Relaxed structures from a DFT study of CH3CHC adsorbed on Rh(211)

They can include metastable forms and reference structures, such as a clean host or a free molecule. Learned potentials proposed many of the starting structures, and made any amorphous part.

A slab (C3H4Rh72), relaxed in rev-vdW-DF2 with the first 36 atoms held:
79
Lattice="10.4379 0 0 -2.0876 10.227 0 0 0 25" pbc="T T F"
Rh 9.394 0.852 6
Rh 7.307 2.557 6
Rh 5.219 4.261 6
Rh 3.131 5.966 6
Rh 1.044 7.67 6
Rh -1.044 9.375 6
Rh 3.479 0 6.778
Rh 1.392 1.704 6.778
Rh -0.696 3.409 6.778
Rh 7.654 5.114 6.778
Rh 5.567 6.818 6.778
Rh 3.479 8.523 6.778
Rh 5.915 0.852 7.556
Rh 3.827 2.557 7.556
Rh 1.74 4.261 7.556
Rh -0.348 5.966 7.556
Rh 8.002 7.67 7.556
Rh 5.915 9.375 7.556
Rh 0 0 8.334
Rh 8.35 1.704 8.334
Rh 6.263 3.409 8.334
Rh 4.175 5.114 8.334
Rh 2.088 6.818 8.334
Rh 0 8.523 8.334
Rh 2.436 0.852 9.112
Rh 0.348 2.557 9.112
Rh 8.698 4.261 9.112
Rh 6.611 5.966 9.112
Rh 4.523 7.67 9.112
Rh 2.436 9.375 9.112
Rh 6.959 0 9.89
Rh 4.871 1.704 9.89
Rh 2.783 3.409 9.89
Rh 0.696 5.114 9.89
Rh -1.392 6.818 9.89
Rh 6.959 8.523 9.89
Rh 9.369 0.847 10.628
Rh 5.214 4.26 10.642
Rh 1.039 7.651 10.641
Rh -1.05 9.36 10.642
Rh 7.289 2.548 10.652
Rh 3.121 5.951 10.655
Rh 1.379 1.678 11.404
Rh 9.722 3.384 11.394
Rh 7.637 5.093 11.396
Rh 5.548 6.798 11.402
Rh 3.462 8.498 11.4
Rh 1.369 10.203 11.414
Rh 5.913 0.854 12.18
Rh 3.829 2.56 12.171
Rh 1.743 4.258 12.176
Rh -0.346 5.975 12.18
Rh 7.996 7.652 12.179
Rh 5.927 9.372 12.181
Rh 10.407 0.024 13.01
Rh 8.348 1.712 13.029
Rh 6.253 3.408 13.035
Rh 4.171 5.116 13.043
Rh 2.076 6.824 13.027
Rh 0 8.502 13.124
Rh 0.329 2.587 13.705
Rh 8.682 4.245 13.687
Rh 6.584 5.952 13.703
Rh 4.525 7.667 13.705
Rh 2.478 9.357 13.713
Rh 2.403 0.832 13.832
Rh 4.83 1.651 14.41
Rh 2.743 3.36 14.413
Rh 0.663 5.072 14.413
Rh 8.996 6.688 14.45
Rh 4.852 10.192 14.417
Rh 7 8.494 14.47
C -0.921 9.622 14.502
C -1.704 9.164 15.629
H -1.284 8.239 16.106
H 9.966 0.846 16.199
C 8.268 10.162 16.677
H 0.762 0.22 17.328
H 7.482 9.729 17.313

A slab (C3H4Rh72), relaxed in rev-vdW-DF2 with the first 36 atoms held:
79
Lattice="10.4379 0 0 -2.0876 10.227 0 0 0 25" pbc="T T F"
Rh 9.394 0.852 6
Rh 7.307 2.557 6
Rh 5.219 4.261 6
Rh 3.131 5.966 6
Rh 1.044 7.67 6
Rh -1.044 9.375 6
Rh 3.479 0 6.778
Rh 1.392 1.704 6.778
Rh -0.696 3.409 6.778
Rh 7.654 5.114 6.778
Rh 5.567 6.818 6.778
Rh 3.479 8.523 6.778
Rh 5.915 0.852 7.556
Rh 3.827 2.557 7.556
Rh 1.74 4.261 7.556
Rh -0.348 5.966 7.556
Rh 8.002 7.67 7.556
Rh 5.915 9.375 7.556
Rh 0 0 8.334
Rh 8.35 1.704 8.334
Rh 6.263 3.409 8.334
Rh 4.175 5.114 8.334
Rh 2.088 6.818 8.334
Rh 0 8.523 8.334
Rh 2.436 0.852 9.112
Rh 0.348 2.557 9.112
Rh 8.698 4.261 9.112
Rh 6.611 5.966 9.112
Rh 4.523 7.67 9.112
Rh 2.436 9.375 9.112
Rh 6.959 0 9.89
Rh 4.871 1.704 9.89
Rh 2.783 3.409 9.89
Rh 0.696 5.114 9.89
Rh -1.392 6.818 9.89
Rh 6.959 8.523 9.89
Rh 9.388 0.844 10.628
Rh 7.292 2.548 10.639
Rh -1.048 9.357 10.637
Rh 5.204 4.249 10.656
Rh 3.125 5.958 10.651
Rh 1.035 7.653 10.656
Rh 1.366 1.68 11.416
Rh 9.725 3.381 11.415
Rh 7.636 5.09 11.4
Rh 5.547 6.791 11.404
Rh 3.458 8.498 11.404
Rh 1.372 10.204 11.4
Rh 5.901 9.358 12.149
Rh 5.914 0.849 12.181
Rh 3.823 2.559 12.18
Rh 1.722 4.24 12.185
Rh -0.345 5.964 12.181
Rh 7.999 7.67 12.181
Rh 0 0.002 13.012
Rh 8.348 1.709 13.012
Rh 6.262 3.402 13.028
Rh 4.169 5.113 13.047
Rh 2.088 6.814 13.046
Rh -0.009 8.524 13.028
Rh 2.456 0.843 13.705
Rh 8.686 4.278 13.704
Rh 6.597 5.954 13.696
Rh 4.522 7.668 13.708
Rh 2.427 9.36 13.696
Rh 0.31 2.513 13.857
Rh 6.993 0.005 14.436
Rh 4.849 1.65 14.415
Rh 2.753 3.362 14.42
Rh 0.657 5.075 14.419
Rh 8.997 6.786 14.415
Rh 6.959 8.558 14.441
C 9.093 0.476 14.582
C 9.82 1.351 15.498
H 0.275 0.879 15.942
H 8.224 2.745 15.998
C 9.066 2.223 16.481
H 9.732 2.968 16.939
H 8.652 1.595 17.292

A slab (C3H4Rh72), relaxed in rev-vdW-DF2 with the first 36 atoms held:
79
Lattice="10.4379 0 0 -2.0876 10.227 0 0 0 25" pbc="T T F"
Rh 9.394 0.852 6
Rh 7.307 2.557 6
Rh 5.219 4.261 6
Rh 3.131 5.966 6
Rh 1.044 7.67 6
Rh -1.044 9.375 6
Rh 3.479 0 6.778
Rh 1.392 1.704 6.778
Rh -0.696 3.409 6.778
Rh 7.654 5.114 6.778
Rh 5.567 6.818 6.778
Rh 3.479 8.523 6.778
Rh 5.915 0.852 7.556
Rh 3.827 2.557 7.556
Rh 1.74 4.261 7.556
Rh -0.348 5.966 7.556
Rh 8.002 7.67 7.556
Rh 5.915 9.375 7.556
Rh 0 0 8.334
Rh 8.35 1.704 8.334
Rh 6.263 3.409 8.334
Rh 4.175 5.114 8.334
Rh 2.088 6.818 8.334
Rh 0 8.523 8.334
Rh 2.436 0.852 9.112
Rh 0.348 2.557 9.112
Rh 8.698 4.261 9.112
Rh 6.611 5.966 9.112
Rh 4.523 7.67 9.112
Rh 2.436 9.375 9.112
Rh 6.959 0 9.89
Rh 4.871 1.704 9.89
Rh 2.783 3.409 9.89
Rh 0.696 5.114 9.89
Rh -1.392 6.818 9.89
Rh 6.959 8.523 9.89
Rh 9.386 0.836 10.649
Rh 7.3 2.542 10.642
Rh 5.192 4.258 10.623
Rh 1.038 7.669 10.643
Rh 3.114 5.957 10.652
Rh -1.055 9.361 10.656
Rh 1.376 1.681 11.402
Rh 9.719 3.385 11.417
Rh 7.641 5.086 11.402
Rh 5.547 6.793 11.393
Rh 3.461 8.501 11.396
Rh 1.372 10.206 11.403
Rh 5.909 0.829 12.177
Rh 3.842 2.554 12.182
Rh 1.738 4.262 12.18
Rh -0.347 5.97 12.171
Rh 8.006 7.668 12.175
Rh 5.914 9.384 12.181
Rh 10.427 0.009 13.031
Rh 6.236 3.43 12.999
Rh 4.175 5.118 13.025
Rh 2.077 6.816 13.034
Rh -0.004 8.527 13.043
Rh 8.345 1.688 13.154
Rh 2.446 0.851 13.71
Rh 0.39 2.539 13.715
Rh 6.593 5.995 13.701
Rh 4.506 7.646 13.684
Rh 2.408 9.361 13.702
Rh 8.665 4.243 13.829
Rh 2.767 3.376 14.417
Rh 0.656 5.061 14.411
Rh 9.007 6.771 14.413
Rh 6.926 8.474 14.409
Rh 4.83 10.094 14.443
Rh 4.926 1.681 14.476
C 7.396 2.826 14.517
C 6.59 2.497 15.672
H 6.095 3.384 16.104
H 7.536 0.598 16.329
C 7.107 1.551 16.739
H 7.952 2.015 17.28
H 6.324 1.29 17.462

A slab (C3H4Rh72), relaxed in rev-vdW-DF2 with the first 36 atoms held:
79
Lattice="10.4379 0 0 -2.0876 10.227 0 0 0 25" pbc="T T F"
Rh 9.394 0.852 6
Rh 7.307 2.557 6
Rh 5.219 4.261 6
Rh 3.131 5.966 6
Rh 1.044 7.67 6
Rh -1.044 9.375 6
Rh 3.479 0 6.778
Rh 1.392 1.704 6.778
Rh -0.696 3.409 6.778
Rh 7.654 5.114 6.778
Rh 5.567 6.818 6.778
Rh 3.479 8.523 6.778
Rh 5.915 0.852 7.556
Rh 3.827 2.557 7.556
Rh 1.74 4.261 7.556
Rh -0.348 5.966 7.556
Rh 8.002 7.67 7.556
Rh 5.915 9.375 7.556
Rh 0 0 8.334
Rh 8.35 1.704 8.334
Rh 6.263 3.409 8.334
Rh 4.175 5.114 8.334
Rh 2.088 6.818 8.334
Rh 0 8.523 8.334
Rh 2.436 0.852 9.112
Rh 0.348 2.557 9.112
Rh 8.698 4.261 9.112
Rh 6.611 5.966 9.112
Rh 4.523 7.67 9.112
Rh 2.436 9.375 9.112
Rh 6.959 0 9.89
Rh 4.871 1.704 9.89
Rh 2.783 3.409 9.89
Rh 0.696 5.114 9.89
Rh -1.392 6.818 9.89
Rh 6.959 8.523 9.89
Rh 3.123 5.95 10.648
Rh 1.029 7.655 10.645
Rh 9.379 0.834 10.656
Rh 7.295 2.544 10.658
Rh 5.206 4.25 10.661
Rh -1.056 9.36 10.652
Rh 1.372 1.677 11.4
Rh 9.722 3.383 11.401
Rh 7.639 5.089 11.398
Rh 5.547 6.79 11.405
Rh 3.452 8.485 11.404
Rh 1.373 10.202 11.391
Rh 5.914 0.852 12.177
Rh 3.821 2.553 12.176
Rh 1.726 4.247 12.15
Rh -0.346 5.964 12.18
Rh 8.006 7.667 12.179
Rh 5.913 9.375 12.175
Rh 0.005 0.001 13.037
Rh 8.35 1.712 13.043
Rh 6.244 3.413 13.03
Rh 0.012 8.502 13.026
Rh 4.192 5.146 13.132
Rh 2.101 6.81 13.072
Rh 2.42 0.806 13.684
Rh 0.331 2.533 13.698
Rh 8.694 4.251 13.699
Rh 6.633 5.959 13.706
Rh 4.558 7.716 13.712
Rh 2.429 9.388 13.701
Rh 4.817 1.661 14.411
Rh 2.769 3.363 14.41
Rh 9.015 6.775 14.421
Rh 6.952 8.495 14.416
Rh 4.845 10.212 14.417
Rh 0.657 5.071 14.502
C 2.745 5.491 14.59
H 1.861 7.877 15.798
C 2.236 5.744 15.896
C 2.061 7.091 16.546
H 2.362 4.927 16.628
H 2.983 7.363 17.094
H 1.234 7.074 17.271

A slab (C3H4Rh72), relaxed in rev-vdW-DF2 with the first 36 atoms held:
79
Lattice="10.4379 0 0 -2.0876 10.227 0 0 0 25" pbc="T T F"
Rh 9.394 0.852 6
Rh 7.307 2.557 6
Rh 5.219 4.261 6
Rh 3.131 5.966 6
Rh 1.044 7.67 6
Rh -1.044 9.375 6
Rh 3.479 0 6.778
Rh 1.392 1.704 6.778
Rh -0.696 3.409 6.778
Rh 7.654 5.114 6.778
Rh 5.567 6.818 6.778
Rh 3.479 8.523 6.778
Rh 5.915 0.852 7.556
Rh 3.827 2.557 7.556
Rh 1.74 4.261 7.556
Rh -0.348 5.966 7.556
Rh 8.002 7.67 7.556
Rh 5.915 9.375 7.556
Rh 0 0 8.334
Rh 8.35 1.704 8.334
Rh 6.263 3.409 8.334
Rh 4.175 5.114 8.334
Rh 2.088 6.818 8.334
Rh 0 8.523 8.334
Rh 2.436 0.852 9.112
Rh 0.348 2.557 9.112
Rh 8.698 4.261 9.112
Rh 6.611 5.966 9.112
Rh 4.523 7.67 9.112
Rh 2.436 9.375 9.112
Rh 6.959 0 9.89
Rh 4.871 1.704 9.89
Rh 2.783 3.409 9.89
Rh 0.696 5.114 9.89
Rh -1.392 6.818 9.89
Rh 6.959 8.523 9.89
Rh 9.384 0.84 10.656
Rh 7.295 2.546 10.659
Rh 5.21 4.252 10.66
Rh 3.119 5.951 10.658
Rh 1.031 7.654 10.659
Rh -1.053 9.365 10.655
Rh 1.378 1.683 11.392
Rh 9.719 3.389 11.394
Rh 7.637 5.102 11.413
Rh 5.551 6.802 11.405
Rh 3.459 8.495 11.394
Rh 1.375 10.206 11.395
Rh 5.913 0.851 12.177
Rh 3.828 2.554 12.178
Rh 1.737 4.258 12.182
Rh -0.355 5.965 12.191
Rh 7.998 7.677 12.176
Rh 5.908 9.362 12.165
Rh 8.348 1.691 13.035
Rh 6.265 3.408 13.049
Rh 2.073 6.815 13.035
Rh -0.005 8.524 13.031
Rh 8.35 10.218 13.034
Rh 4.172 5.117 13.054
Rh 2.429 0.84 13.697
Rh 0.348 2.53 13.691
Rh 8.717 4.225 13.69
Rh 4.476 7.672 13.688
Rh 2.425 9.371 13.696
Rh 6.563 5.91 13.771
Rh 4.834 1.663 14.416
Rh 2.754 3.358 14.418
Rh 0.69 5.037 14.424
Rh 4.827 10.186 14.418
Rh -1.319 6.776 14.486
Rh 6.902 8.553 14.487
C 7.288 6.839 15.359
H 7.739 4.324 16.334
C 8.085 6.456 16.453
C 8.071 5.08 17.063
H 8.433 7.263 17.114
H 9.068 4.803 17.434
H 7.376 5.056 17.921
